Relaxed point defects in Ca2ScO3 (Immm)

Each is one defect in a periodic cell, named by the atoms that it adds and removes. Nearby atoms may have rearranged, and its site needn't be the most stable one. Unless it was free, the lattice is the bulk crystal's, which may come from another functional.

One interstitial Fe atom (Ca24FeO36Sc12, net moment 0.7 μB), relaxed in r2SCAN with the lattice free:
73
Lattice="0 -9.381 -0.019 -9.8564 4.6905 0.0095 0 4.6711 -10.0662" pbc="T T T"
Ca -1.641 -2.376 -8.712
O -1.641 0.002 -8.665
O -8.21 -0.049 -8.568
O -4.919 -0.035 -8.571
O -4.928 4.642 -8.558
O -1.641 4.615 -8.629
O -8.219 4.656 -8.561
Ca -4.961 -2.388 -8.459
Ca -8.177 2.302 -8.45
Ca -4.907 2.304 -8.382
Ca -1.641 2.302 -8.389
Ca -8.231 6.994 -8.373
Ca -3.245 -4.705 -6.72
Ca -0.037 -4.705 -6.72
O -3.558 -2.407 -6.705
Ca -3.235 -0.099 -6.727
Ca -0.046 -0.099 -6.727
Ca -6.568 -0.037 -6.746
O -9.58 2.283 -6.696
Ca -6.57 4.654 -6.737
O -6.598 -2.381 -6.574
O -6.54 2.309 -6.564
O -3.272 2.286 -6.567
O -0.01 2.286 -6.567
Fe -1.641 -2.449 -6.321
Sc -8.224 -2.387 -5.06
Sc -4.958 -2.383 -5.071
O -8.209 -0.024 -5.058
O -4.924 -0.035 -5.057
Sc -8.18 2.307 -5.061
Sc -4.915 2.303 -5.05
Sc -1.641 2.291 -5.025
O -8.214 4.655 -5.047
O -4.929 4.666 -5.048
O -1.641 -5.049 -4.947
O -1.641 0.184 -4.847
Sc -1.641 -2.035 -4.511
O -6.579 -2.373 -3.551
O -9.808 -2.362 -3.507
O -6.559 2.318 -3.541
O -3.33 2.328 -3.497
Ca -3.297 -4.715 -3.381
O -3.453 -2.35 -3.431
Ca -9.842 -0.024 -3.372
Ca -6.576 -0.027 -3.377
O -9.685 2.34 -3.421
Ca -6.562 4.663 -3.368
Ca -3.36 0.033 -3.287
Ca -9.778 4.723 -3.277
Ca -1.641 -7.044 -1.762
Ca -8.181 -2.355 -1.718
Ca -4.957 -2.367 -1.681
Ca -8.181 2.324 -1.671
Ca -4.957 2.335 -1.709
O -4.937 -4.707 -1.565
O -1.641 -4.695 -1.585
Ca -1.641 -2.356 -1.6
O -8.201 -0.017 -1.555
O -8.18 -4.706 -1.546
O -4.958 -0.016 -1.536
O -1.641 -0.01 -1.543
O -3.335 -7.047 -0.108
O -9.803 -2.357 -0.098
Sc -6.568 -4.711 -0.023
Sc -3.3 -4.688 -0.05
O -6.553 -2.363 -0.016
O -3.298 -2.364 -0.008
Sc -9.838 0.003 -0.04
Sc -6.57 -0.021 -0.013
Sc -3.299 -0.036 -0.022
O -9.84 2.327 0.001
O -6.585 2.327 -0.006
Sc -9.839 4.655 -0.012
